Relaxed structures from a DFT study of an N vacancy near the interface of SiO2 on GaN(1-100)

They can include metastable forms and reference structures, such as a clean host or a free molecule. Learned potentials proposed many of the starting structures, and made any amorphous part.

A periodic cell (Ga80H4N79O70Si35, charge -4, net moment 1 μB), relaxed in r2SCAN:
268
Lattice="12.7344 0 0 0 10.3688 0 -0.7418 0.9081 25.2844" pbc="T T T"
N 10.894 4.767 0.375
Ga 10.929 2.793 0.591
N 1.383 4.785 0.649
N 4.556 4.918 0.637
Ga 10.909 7.995 0.624
Ga 1.381 8.074 0.622
N 10.823 9.948 0.616
N 1.433 10.054 0.58
Ga 1.398 2.83 0.662
N 7.739 4.732 0.68
Ga 7.702 8.077 0.678
Ga 4.541 8.079 0.787
N 4.565 10.002 0.809
N 7.652 10.021 0.94
Ga 4.654 2.842 1.04
Ga 7.717 2.843 1.319
Ga 12.498 0.29 1.482
Ga 9.329 5.426 1.541
Ga 12.476 5.461 1.455
N 12.519 2.232 1.558
Ga 2.968 5.491 1.594
N 9.331 7.37 1.593
N 12.519 7.415 1.559
Ga 2.965 0.306 1.697
Ga 9.313 0.259 1.73
N 2.87 2.228 1.696
N 9.531 2.168 1.721
Ga 6.157 5.449 1.654
N 2.903 7.438 1.652
N 6.149 7.401 1.66
Ga 6.059 0.404 1.908
Ga 6.238 2.811 3.2
N 12.492 4.813 3.327
Ga 12.51 2.845 3.402
N 2.951 4.819 3.428
N 9.346 4.794 3.4
Ga 9.324 7.996 3.441
Ga 12.51 8.036 3.404
N 12.511 10 3.351
Ga 9.345 2.824 3.519
Ga 2.986 2.856 3.494
N 6.135 4.845 3.484
Ga 2.939 8.04 3.486
Ga 6.15 7.987 3.507
N 9.338 9.942 3.517
N 2.953 9.989 3.496
N 6.141 9.898 3.642
Ga 1.343 5.445 4.321
Ga 10.927 5.436 4.327
N 10.932 7.386 4.343
Ga 1.347 0.274 4.352
Ga 4.554 0.278 4.432
Ga 10.94 0.257 4.357
N 1.351 2.225 4.375
N 4.599 2.222 4.379
N 10.968 2.207 4.406
Ga 4.547 5.433 4.382
Ga 7.744 5.407 4.373
N 1.336 7.397 4.371
N 4.521 7.384 4.4
N 7.763 7.36 4.406
Ga 7.745 0.24 4.452
N 7.788 2.166 4.478
Ga 4.582 2.842 6.197
Ga 10.919 2.844 6.224
Ga 1.361 2.851 6.203
N 1.348 4.807 6.173
N 4.551 4.796 6.225
N 7.745 4.786 6.226
N 10.912 4.798 6.18
Ga 1.357 8.028 6.21
Ga 4.544 8.027 6.231
Ga 7.735 8.011 6.239
Ga 10.908 8.026 6.179
N 1.354 9.986 6.188
N 10.921 9.98 6.192
Ga 7.739 2.827 6.252
N 4.537 9.978 6.255
N 7.742 9.955 6.28
Ga 12.505 0.259 7.108
N 2.961 2.206 7.103
N 12.508 2.209 7.129
Ga 2.948 5.441 7.115
Ga 6.147 5.429 7.146
Ga 9.331 5.427 7.141
Ga 12.496 5.442 7.116
N 2.947 7.391 7.134
N 9.342 7.38 7.142
N 12.484 7.388 7.091
Ga 2.946 10.62 7.137
Ga 9.337 10.619 7.143
N 6.148 2.194 7.169
N 9.345 2.204 7.186
N 6.137 7.381 7.155
Ga 6.134 10.606 7.162
Ga 2.965 2.844 8.93
N 2.947 4.793 8.942
Ga -0.245 8.033 8.925
N -0.24 9.986 8.923
Ga 6.139 2.837 8.99
Ga 9.316 2.842 9.016
Ga -0.244 2.852 8.95
N -0.253 4.795 8.955
N 6.151 4.788 8.989
N 9.324 4.793 8.99
Ga 2.951 8.009 9.005
Ga 6.114 8.005 9.019
Ga 9.331 8.023 8.979
N 2.946 9.97 8.96
N 6.128 9.962 8.987
N 9.327 9.979 8.976
N 1.357 2.205 9.809
N 1.3 7.387 9.795
N 4.543 2.166 9.863
N 10.916 2.21 9.918
Ga 4.533 5.448 9.891
Ga 7.737 5.409 9.943
Ga 10.912 5.427 9.922
Ga 1.355 5.467 9.865
N 7.746 7.361 9.88
N 10.929 7.377 9.893
Ga 1.353 10.611 9.863
Ga 4.528 10.563 9.928
Ga 7.715 10.619 9.88
Ga 10.933 10.619 9.869
N 7.719 2.212 9.958
N 4.541 7.382 9.952
Ga 1.371 2.878 11.599
Ga 4.524 2.84 11.66
Ga 10.926 2.866 11.747
N 1.375 4.835 11.684
N 4.544 4.779 11.685
Ga 1.614 8.011 11.704
Ga 7.752 8.018 11.686
Ga 11.016 8.003 11.716
N 1.334 9.997 11.655
N 7.72 9.974 11.682
N 10.946 9.956 11.672
Ga 7.68 2.845 11.819
N 7.756 4.785 11.811
N 10.897 4.81 11.782
N 4.519 9.946 11.756
Ga 4.228 7.985 11.954
N 2.916 2.192 12.506
Ga 9.335 10.587 12.546
N -0.192 2.153 12.58
N 9.325 2.155 12.617
N 9.387 7.435 12.629
Ga -0.201 10.534 12.63
N 6.068 2.124 12.736
Ga -0.185 5.391 12.699
Ga 6.094 5.43 12.684
Ga 2.986 5.471 12.746
N 6.306 7.343 12.732
Ga 6.112 10.5 12.682
Ga 2.902 10.567 12.681
Ga 9.331 5.459 12.787
N -0.181 7.332 12.806
H 9.369 2.418 13.603
N 3.608 7.055 13.569
Si 2.825 2.811 14.14
Si -0.001 2.758 14.2
O -0.237 4.34 14.218
O 2.723 4.382 14.164
O 5.916 4.405 14.202
Si 9.394 8.21 14.225
O -0.151 9.618 14.227
O 9.378 9.81 14.168
H 2.845 10.18 14.158
Si 5.697 2.83 14.317
Si 6.549 7.994 14.35
O 6.234 9.571 14.254
Si 12.304 8.052 14.409
O 9.362 4.98 14.577
O 1.44 2.228 14.77
O 4.215 2.332 14.815
O 8.05 7.688 14.94
O 10.768 7.723 14.908
O 11.602 1.944 15.037
Si 4.032 7.235 15.171
O 5.649 7.158 15.394
O 6.598 2.163 15.461
O 0.351 7.339 15.657
O 3.773 8.735 15.862
Si 9.282 4.7 16.149
O 3.324 6.159 16.161
Si 11.328 2.308 16.572
O 10.319 3.538 16.609
O 7.833 4.135 16.598
Si 7.196 2.69 16.847
O 8.214 1.492 17.147
O 9.564 5.882 17.218
O -0.018 2.741 17.274
Si 0.224 7.486 17.274
O 10.749 1.036 17.398
Si 3.958 9.095 17.415
O 0.478 9.066 17.547
Si 2.958 6.337 17.707
O 2.854 10.249 17.747
O 1.355 6.507 17.91
O 6.215 2.846 18.117
O 11.586 7.149 18.059
O 5.345 9.61 18.102
Si 9.341 1.119 18.193
O 3.68 7.699 18.222
O 3.534 5.077 18.53
Si 1.454 9.921 18.49
Si 10.172 6.537 18.551
Si 0.422 2.453 18.796
O 8.971 10.108 18.87
O 0.745 0.892 19.004
O 1.702 3.334 19.098
O 9.065 7.593 19.068
O 9.433 2.307 19.294
Si 5.764 2.475 19.616
O 4.17 2.705 19.619
Si 3.105 3.906 19.553
O 1.808 8.977 19.73
Si 5.658 9.773 19.701
O 11.989 2.925 19.795
O 10.433 5.619 19.89
Si 8.584 8.904 19.851
O 6.084 0.94 19.974
O 6.973 8.887 20.103
Si 10.594 2.424 20.423
O 4.327 9.444 20.592
O 6.494 3.365 20.756
O 10.853 0.925 20.938
O 3.231 7.119 20.931
Si 2.897 8.687 20.874
O 2.991 4.523 21.031
O 8.137 5.377 21.099
O 9.43 9.085 21.227
Si 9.744 5.131 21.292
O 5.382 5.669 21.27
O 10.076 3.544 21.457
Si 6.702 4.754 21.562
Si 3.787 5.79 21.625
O 12.027 9.013 21.803
Si 10.685 9.943 21.818
O 2.044 9.108 22.169
O 10.343 5.829 22.655
Si 0.565 9.293 22.816
O 0.287 10.879 23.114
O 6.808 4.608 23.168
O 3.373 5.806 23.181
O 10.4 10.502 23.289
O 2.603 0.962 23.804
O 5.397 0.89 23.905
O 8.129 1.012 23.871
O 8.255 6.615 23.856
O 5.609 6.729 24.009
Si 9.855 6.517 24.073
O 0.524 8.427 24.167
Si 9.704 1.161 24.298
Si 1.069 1.323 24.258
O 10.164 2.695 24.327
O 0.71 2.875 24.33
Si 6.912 5.829 24.251
O 10.391 7.995 24.315
Si 4.031 6.644 24.395
H 7.015 8.769 24.447
O 3.545 8.162 24.461
Si 3.97 1.39 24.551
Si 6.771 1.367 24.681
O 3.916 2.981 24.663
O 6.679 2.914 25.011
H 0.688 6.048 24.975

A periodic cell (Ga80H4N79O70Si35, charge -3), relaxed in r2SCAN:
268
Lattice="12.7344 0 0 0 10.3688 0 -0.7418 0.9081 25.2844" pbc="T T T"
N 10.908 4.758 0.397
Ga 10.926 2.788 0.611
N 1.403 4.754 0.646
Ga 1.376 8.032 0.618
Ga 10.905 7.99 0.632
N 10.795 9.947 0.617
N 1.41 10.02 0.576
Ga 1.398 2.801 0.659
N 4.625 4.71 0.683
N 7.762 4.687 0.718
Ga 7.691 8.097 0.684
N 4.501 9.918 0.724
Ga 4.51 7.997 0.75
Ga 4.652 2.633 0.93
N 7.598 10.067 0.948
Ga 7.697 2.835 1.362
Ga 12.485 0.269 1.49
Ga 12.496 5.446 1.468
N 12.519 2.214 1.568
Ga 2.997 5.423 1.593
Ga 9.354 5.429 1.56
N 6.136 7.385 1.645
N 9.319 7.377 1.601
N 12.516 7.401 1.567
Ga 2.935 0.259 1.678
Ga 9.295 0.256 1.737
N 2.892 2.201 1.693
N 9.495 2.175 1.738
Ga 6.19 5.444 1.667
N 2.901 7.376 1.656
Ga 5.932 0.425 1.802
N 12.521 4.8 3.335
Ga 12.549 2.836 3.414
Ga 6.357 2.876 3.407
N 2.984 4.804 3.436
N 9.372 4.799 3.417
Ga 12.53 8.023 3.416
N 12.527 9.986 3.355
Ga 3.008 2.846 3.495
N 6.163 4.856 3.504
Ga 2.948 8.021 3.485
Ga 6.154 8.035 3.482
Ga 9.351 8.001 3.457
N 9.357 9.949 3.522
N 2.969 9.976 3.485
Ga 9.42 2.833 3.551
N 6.146 9.986 3.558
Ga 1.369 5.434 4.333
Ga 10.964 5.435 4.347
Ga 7.765 0.243 4.443
Ga 10.97 0.242 4.378
Ga 1.361 0.257 4.361
Ga 4.56 0.284 4.425
N 1.39 2.21 4.381
N 4.66 2.239 4.354
N 11.015 2.195 4.425
Ga 7.781 5.446 4.392
Ga 4.563 5.452 4.395
N 1.356 7.387 4.394
N 4.548 7.405 4.4
N 7.761 7.394 4.396
N 10.957 7.384 4.372
N 7.856 2.177 4.514
Ga 1.388 2.843 6.212
Ga 10.966 2.839 6.248
Ga 4.61 2.852 6.2
N 1.377 4.798 6.185
N 4.575 4.804 6.229
N 7.779 4.8 6.233
N 10.952 4.794 6.197
Ga 1.379 8.023 6.238
Ga 4.557 8.034 6.242
Ga 7.762 8.02 6.243
Ga 10.96 8.019 6.222
N 1.377 9.978 6.202
N 4.559 9.988 6.247
N 10.958 9.972 6.217
Ga 7.792 2.843 6.292
N 7.765 9.965 6.269
N 2.997 2.204 7.104
Ga -0.201 5.434 7.142
Ga 2.969 5.437 7.127
Ga 6.176 5.437 7.144
N 9.37 7.38 7.147
Ga -0.195 10.611 7.15
Ga 2.964 10.619 7.142
N -0.187 2.196 7.159
N 6.18 2.203 7.164
N 9.388 2.2 7.204
Ga 9.371 5.429 7.151
N -0.196 7.384 7.184
N 2.968 7.391 7.182
N 6.155 7.388 7.155
Ga 6.16 10.618 7.152
Ga 9.369 10.615 7.151
Ga 2.985 2.838 8.935
Ga -0.207 2.838 8.98
Ga 6.175 2.847 8.986
Ga 9.36 2.839 9.03
N -0.212 4.792 8.989
N 2.968 4.794 8.964
N 6.181 4.799 8.991
N 9.364 4.789 9.002
Ga -0.172 8.016 9.037
Ga 2.965 8.024 9.041
Ga 6.15 8.02 8.994
Ga 9.376 8.02 8.979
N -0.197 9.967 8.986
N 2.969 9.973 8.978
N 6.155 9.971 8.98
N 9.36 9.974 8.989
N 1.394 2.174 9.846
N 4.577 2.184 9.862
Ga 4.566 5.447 9.868
Ga 7.777 5.41 9.931
Ga 10.942 5.416 9.946
Ga 1.381 5.457 9.896
N 7.771 7.363 9.866
N 10.958 7.369 9.947
Ga 1.391 10.579 9.922
Ga 4.559 10.594 9.899
Ga 7.746 10.628 9.87
Ga 10.955 10.61 9.902
N 7.751 2.214 9.959
N 10.951 2.199 9.951
N 4.562 7.395 9.98
N 1.406 7.399 10.061
Ga 1.387 2.868 11.617
Ga 4.559 2.851 11.649
Ga 7.778 8.035 11.646
N 1.363 4.828 11.715
N 4.571 4.806 11.681
N 4.543 9.964 11.731
N 7.728 9.982 11.681
N 10.955 9.953 11.729
Ga 7.719 2.841 11.809
Ga 10.952 2.85 11.775
N 7.795 4.784 11.809
N 10.912 4.798 11.813
Ga 4.571 8.024 11.846
Ga 10.964 8.003 11.761
N 1.395 9.935 11.759
Ga 1.43 8.003 11.991
N 2.958 2.229 12.523
N -0.151 2.142 12.619
Ga 2.986 5.435 12.641
Ga 6.152 5.384 12.65
N 6.26 7.342 12.639
Ga 9.333 10.589 12.586
N 6.093 2.147 12.734
N 9.344 2.153 12.652
Ga -0.204 5.366 12.746
N 9.329 7.426 12.668
Ga -0.192 10.537 12.688
Ga 2.969 10.613 12.711
Ga 6.14 10.55 12.665
Ga 9.351 5.441 12.81
N -0.243 7.319 12.915
N 3.141 7.373 13.167
H 9.371 2.432 13.634
O 2.878 4.458 14.148
Si 0.044 2.759 14.238
Si 2.895 2.873 14.153
O 5.994 4.426 14.202
O 6.108 9.556 14.212
O 9.19 9.791 14.202
H 2.908 10.302 14.197
Si 5.753 2.852 14.319
O -0.199 4.338 14.269
Si 6.393 7.982 14.274
Si 9.236 8.194 14.261
O -0.215 9.613 14.287
Si 12.159 8.069 14.503
O 9.462 5.006 14.605
O 1.514 2.312 14.8
O 4.271 2.377 14.837
Si 3.663 7.471 14.904
O 7.852 7.625 14.921
O 5.252 7.112 15.025
O 10.616 7.761 14.97
O 11.663 1.911 15.059
O 6.668 2.165 15.434
O 0.178 7.357 15.749
O 3.659 8.904 15.729
O 2.891 6.422 15.869
Si 9.374 4.688 16.169
Si 11.367 2.252 16.598
O 10.396 3.514 16.628
O 7.914 4.13 16.567
Si 7.253 2.701 16.826
O 8.219 1.47 17.156
O 0.031 2.626 17.304
O 9.64 5.86 17.252
Si 3.892 9.132 17.32
O 10.748 0.988 17.399
Si 0.112 7.557 17.359
Si 2.801 6.383 17.485
O 0.426 9.132 17.573
O 2.808 10.27 17.738
O 1.25 6.548 17.932
O 3.639 7.672 18.009
O 5.288 9.603 18.018
O 6.259 2.933 18.067
Si 9.342 1.075 18.199
O 3.422 5.05 18.156
O 11.496 7.292 18.19
Si 1.442 9.92 18.533
Si 10.13 6.544 18.62
Si 0.44 2.422 18.848
O 8.972 10.043 18.836
O 0.789 0.877 19.147
O 1.695 3.344 19.103
O 8.94 7.52 19.112
O 9.429 2.263 19.3
Si 3.103 4.011 19.365
O 4.202 2.849 19.52
Si 5.781 2.544 19.551
Si 5.603 9.83 19.617
O 1.834 8.88 19.685
O 6.058 0.991 19.843
O 11.978 2.906 19.802
Si 8.513 8.884 19.844
O 10.454 5.62 19.934
O 6.896 8.931 20.055
Si 10.588 2.393 20.431
O 4.262 9.593 20.522
O 6.528 3.352 20.74
O 3.006 4.747 20.784
O 10.839 0.891 20.939
Si 2.899 8.752 20.884
O 8.174 5.361 21.125
O 3.42 7.259 21.066
O 9.355 9.076 21.221
Si 9.774 5.106 21.327
O 5.455 5.66 21.263
O 10.083 3.514 21.47
Si 6.749 4.725 21.57
Si 3.867 5.826 21.595
O 11.954 8.975 21.815
Si 10.62 9.917 21.82
O 1.97 9.158 22.127
O 10.365 5.798 22.693
Si 0.5 9.28 22.809
O 3.453 5.636 23.147
O 0.184 10.856 23.131
O 6.85 4.56 23.177
O 10.305 10.487 23.281
O 2.532 0.857 23.736
O 5.378 0.864 23.872
O 8.09 1.093 23.89
O 8.265 6.589 23.895
Si 9.87 6.501 24.098
O 5.624 6.657 24.055
Si 1.023 1.279 24.245
O 0.516 8.406 24.155
Si 9.674 1.173 24.303
O 10.162 2.698 24.343
O 0.709 2.839 24.333
Si 6.942 5.769 24.276
O 10.39 7.986 24.326
Si 4.051 6.452 24.411
H 7.016 8.804 24.45
Si 3.903 1.303 24.457
O 3.796 2.898 24.516
O 3.467 7.932 24.509
Si 6.716 1.397 24.679
H 0.703 6.021 24.973
O 6.545 2.935 25.056

A periodic cell (Ga80H4N79O70Si35, charge -2, net moment 1 μB), relaxed in r2SCAN:
268
Lattice="12.7344 0 0 0 10.3688 0 -0.7418 0.9081 25.2844" pbc="T T T"
N 10.904 4.737 0.405
Ga 10.939 2.762 0.607
N 4.551 4.894 0.614
Ga 10.92 7.966 0.646
Ga 1.39 8.05 0.621
N 10.836 9.917 0.631
N 1.442 10.03 0.6
Ga 1.402 2.805 0.679
N 7.745 4.694 0.695
N 1.388 4.76 0.664
Ga 7.72 8.046 0.703
Ga 4.551 8.054 0.792
N 4.582 9.985 0.84
Ga 4.641 2.85 1.034
N 7.665 9.994 0.965
Ga 7.734 2.809 1.32
Ga 12.508 0.261 1.496
Ga 12.484 5.436 1.471
N 12.527 2.203 1.581
Ga 6.159 5.422 1.645
Ga 9.34 5.395 1.555
Ga 2.974 5.471 1.592
N 9.348 7.338 1.631
N 12.536 7.389 1.583
Ga 9.333 0.225 1.748
Ga 2.972 0.281 1.711
N 9.539 2.137 1.745
N 2.88 2.204 1.714
N 2.912 7.416 1.666
N 6.155 7.372 1.678
Ga 6.082 0.358 1.931
Ga 6.226 2.772 3.189
Ga 12.523 2.819 3.417
N 2.963 4.797 3.438
N 9.364 4.765 3.423
N 12.508 4.787 3.351
Ga 12.529 8.011 3.423
N 12.527 9.973 3.377
Ga 2.993 2.833 3.505
Ga 9.363 2.796 3.536
N 6.145 4.812 3.487
Ga 2.948 8.015 3.498
Ga 6.161 7.955 3.523
Ga 9.35 7.966 3.473
N 9.361 9.912 3.546
N 2.963 9.964 3.519
N 6.155 9.866 3.675
Ga 1.358 5.421 4.331
Ga 10.947 5.41 4.344
Ga 1.358 0.25 4.369
Ga 10.963 0.228 4.381
Ga 4.562 0.253 4.443
N 1.362 2.201 4.401
N 4.603 2.195 4.399
N 10.986 2.179 4.435
Ga 4.558 5.406 4.382
Ga 7.756 5.376 4.371
N 7.777 7.329 4.429
N 1.351 7.373 4.413
N 4.527 7.358 4.429
N 10.965 7.361 4.397
Ga 7.765 0.214 4.462
N 7.8 2.14 4.485
Ga 1.373 2.829 6.216
Ga 4.595 2.824 6.203
Ga 7.761 2.806 6.25
Ga 10.946 2.82 6.242
N 1.366 4.787 6.2
N 4.563 4.779 6.244
N 7.767 4.766 6.242
N 10.944 4.778 6.211
Ga 1.375 8.011 6.24
Ga 4.549 8.01 6.246
Ga 7.761 7.989 6.245
Ga 10.957 8.002 6.229
N 1.368 9.965 6.223
N 10.956 9.955 6.237
N 7.767 9.932 6.305
N 4.546 9.958 6.283
N 2.975 2.192 7.131
Ga 2.961 5.421 7.123
Ga 6.168 5.411 7.133
Ga 9.356 5.406 7.142
Ga 12.523 5.421 7.141
Ga 2.956 10.609 7.148
N -0.205 2.186 7.173
N 6.167 2.179 7.178
N 9.366 2.184 7.204
N -0.195 7.372 7.211
N 2.955 7.375 7.205
N 6.147 7.362 7.17
N 9.372 7.358 7.165
Ga -0.203 10.601 7.154
Ga 6.155 10.594 7.152
Ga 9.364 10.6 7.154
Ga 2.973 2.83 8.942
Ga -0.219 2.831 8.981
Ga 6.168 2.833 8.98
Ga 9.348 2.827 9.019
N -0.217 4.788 9
N 2.957 4.789 8.975
N 6.173 4.786 8.997
N 9.358 4.778 9.006
Ga -0.178 8.012 9.049
Ga 2.959 8.02 9.043
Ga 6.145 8.008 8.991
Ga 9.372 8.01 8.977
N -0.203 9.959 9.001
N 2.957 9.965 8.995
N 6.147 9.956 8.994
N 9.358 9.963 9.003
N 1.381 2.174 9.861
N 4.568 2.179 9.869
Ga 1.375 5.449 9.901
Ga 4.561 5.435 9.864
Ga 7.77 5.4 9.925
Ga 10.933 5.408 9.944
N 7.766 7.353 9.864
Ga 1.383 10.579 9.929
Ga 4.552 10.588 9.898
Ga 7.74 10.618 9.868
Ga 10.948 10.605 9.908
N 7.743 2.205 9.961
N 10.94 2.195 9.956
N 4.551 7.385 9.983
N 10.956 7.362 9.957
N 1.404 7.394 10.084
Ga 1.382 2.867 11.628
Ga 7.773 8.032 11.638
Ga 4.552 2.844 11.652
N 1.362 4.83 11.722
N 4.563 4.802 11.68
N 4.531 9.957 11.732
N 7.723 9.977 11.68
N 10.95 9.951 11.735
Ga 7.716 2.831 11.806
Ga 10.943 2.845 11.778
N 7.789 4.774 11.802
N 10.909 4.793 11.81
Ga 4.575 8.022 11.834
Ga 10.957 8.003 11.766
N 1.387 9.931 11.764
Ga 1.411 8.009 12
N 2.953 2.227 12.524
N -0.157 2.145 12.619
Ga 2.985 5.411 12.648
Ga 6.148 5.376 12.645
N 6.251 7.333 12.616
Ga 9.325 10.582 12.592
N 6.089 2.14 12.721
N 9.338 2.147 12.652
Ga -0.212 5.365 12.749
N 9.321 7.42 12.655
Ga -0.2 10.543 12.692
Ga 6.134 10.544 12.661
Ga 2.962 10.612 12.716
Ga 9.344 5.437 12.804
N -0.243 7.32 12.912
N 3.104 7.366 13.113
H 9.363 2.422 13.636
Si 0.041 2.76 14.244
Si 2.897 2.864 14.161
O 5.991 4.413 14.186
O 2.889 4.451 14.158
O 6.096 9.541 14.196
O 9.166 9.777 14.197
H 2.884 10.294 14.196
Si 5.758 2.839 14.317
O -0.189 4.341 14.263
Si 6.373 7.967 14.257
Si 9.219 8.18 14.256
O -0.226 9.615 14.279
Si 12.15 8.073 14.509
O 9.473 5.033 14.589
O 1.512 2.305 14.793
O 4.276 2.359 14.829
Si 3.631 7.478 14.879
O 7.831 7.602 14.899
O 10.606 7.754 14.949
O 5.213 7.085 14.962
O 11.654 1.922 15.058
O 6.683 2.152 15.417
O 3.67 8.915 15.68
O 2.848 6.446 15.844
O 0.166 7.376 15.755
Si 9.368 4.713 16.159
O 7.905 4.141 16.512
Si 11.37 2.289 16.601
O 10.391 3.543 16.609
Si 7.268 2.707 16.81
O 8.248 1.489 17.137
O 9.619 5.882 17.245
O 0.04 2.702 17.27
Si 3.889 9.165 17.283
O 10.772 1.03 17.415
Si 0.096 7.591 17.371
Si 2.784 6.414 17.474
O 0.4 9.17 17.564
O 2.791 10.299 17.66
O 1.242 6.589 17.935
O 6.275 2.957 18.042
O 3.631 7.707 17.962
O 5.282 9.634 17.988
O 3.415 5.089 18.145
Si 9.354 1.086 18.201
O 11.478 7.306 18.185
Si 1.436 9.98 18.491
Si 10.117 6.549 18.626
Si 0.433 2.494 18.823
O 9.004 10.034 18.799
O 0.808 0.953 19.088
O 1.655 3.448 19.119
O 8.929 7.522 19.123
O 9.406 2.254 19.321
Si 3.106 4.034 19.349
O 4.163 2.826 19.405
Si 5.751 2.57 19.514
Si 5.614 9.859 19.591
O 1.83 8.973 19.663
O 6.059 1.024 19.812
O 11.945 2.939 19.756
Si 8.532 8.903 19.838
O 10.444 5.616 19.928
O 6.913 8.974 20.031
Si 10.587 2.399 20.431
O 4.28 9.611 20.497
O 6.435 3.416 20.71
O 3.107 4.715 20.797
Si 2.907 8.783 20.842
O 10.88 0.905 20.933
O 3.373 7.26 20.898
O 8.174 5.346 21.134
O 5.481 5.779 21.249
O 9.392 9.101 21.204
Si 9.774 5.103 21.332
O 10.089 3.513 21.477
Si 3.883 5.898 21.548
Si 6.718 4.769 21.559
O 12.009 8.995 21.807
Si 10.669 9.925 21.811
O 2.021 9.153 22.126
O 10.379 5.793 22.692
Si 0.552 9.292 22.812
O 3.428 5.823 23.097
O 0.275 10.872 23.134
O 6.775 4.587 23.166
O 10.391 10.476 23.286
O 2.608 0.932 23.834
O 8.135 0.976 23.892
O 8.272 6.562 23.873
O 5.403 11.22 23.93
O 5.629 6.726 24.042
Si 9.871 6.484 24.099
O 0.544 8.418 24.16
Si 9.711 1.13 24.309
Si 1.072 1.302 24.275
O 10.169 2.665 24.347
O 0.724 2.857 24.35
Si 6.916 5.796 24.259
O 10.399 7.964 24.343
Si 4.039 6.628 24.365
O 3.542 8.143 24.464
H 7.059 8.737 24.475
Si 3.979 1.363 24.571
Si 6.779 1.333 24.696
O 3.933 2.954 24.683
O 6.689 2.882 25.02
H 0.685 6.016 24.986
